Relaxed crystal structures

Ba2GdAlO5 (P21/m), relaxed in r2SCAN:
{"group": "P2_1/m", "cell": {"a": 7.262, "b": 6.099, "c": 7.456, "beta": 117.34}, "sites": [["Ba", "2e", 0.372, 0.75, 0.1106], ["Ba", "2e", 0.8319, 0.75, 0.6383], ["Gd", "2e", 0.1033, 0.25, 0.8507], ["Al", "2e", 0.3335, 0.75, 0.6598], ["O", "2a", 0, 0, 0], ["O", "4f", 0.2314, 0.5139, 0.7207], ["O", "2e", 0.6002, 0.75, 0.8324], ["O", "2e", 0.2623, 0.75, 0.4002]]}

Ba3La2Gd2O9 (R3), relaxed in r2SCAN:
{"group": "R3", "cell": {"a": 6.28, "c": 26.25}, "sites": [["Ba", "3a", 0, 0, 0.001], ["Ba", "3a", 0, 0, 0.4065], ["Ba", "3a", 0, 0, 0.5779], ["La", "3a", 0, 0, 0.1458], ["Gd", "3a", 0, 0, 0.2738], ["Gd", "3a", 0, 0, 0.7085], ["La", "3a", 0, 0, 0.8367], ["O", "9b", 0.5698, -0.0046, -0.0078], ["O", "9b", 0.3535, 0.0877, 0.0987], ["O", "9b", 0.3068, 0.2503, 0.2129]]}

CsGdO2 (P63/mmc), relaxed in r2SCAN:
{"group": "P6_3/mmc", "cell": {"a": 3.588, "c": 13.693}, "sites": [["Cs", "2d", "1/3", "2/3", 0.75], ["Gd", "2a", 0, 0, 0], ["O", "4f", "1/3", "2/3", 0.0834]]}

La4Gd2O9 (C2/m), relaxed in r2SCAN:
{"group": "C2/m", "cell": {"a": 14.768, "b": 3.68, "c": 9.098, "beta": 101.37}, "sites": [["La", "4i", 0.1339, 0.5, 0.4903], ["La", "4i", 0.1883, 0.5, 0.1356], ["Gd", "4i", 0.4693, 0.5, 0.1835], ["O", "4i", 0.1227, 0, 0.278], ["O", "4i", 0.3275, 0.5, 0.0364], ["O", "4i", 0.2903, 0.5, 0.3807], ["O", "4i", 0.4694, 0, 0.3327], ["O", "2b", 0, 0.5, 0]]}

La3GdO6 (P3m1), relaxed in r2SCAN:
{"group": "P3m1", "cell": {"a": 3.887, "c": 12.136}, "sites": [["Gd", "1b", "1/3", "2/3", 0.124], ["La", "1c", "2/3", "1/3", 0.3708], ["La", "1b", "1/3", "2/3", 0.6237], ["La", "1c", "2/3", "1/3", 0.8839], ["O", "1a", 0, 0, 0.0028], ["O", "1a", 0, 0, 0.4916], ["O", "1b", "1/3", "2/3", 0.311], ["O", "1c", "2/3", "1/3", 0.1665], ["O", "1b", "1/3", "2/3", 0.8242], ["O", "1c", "2/3", "1/3", 0.676]]}
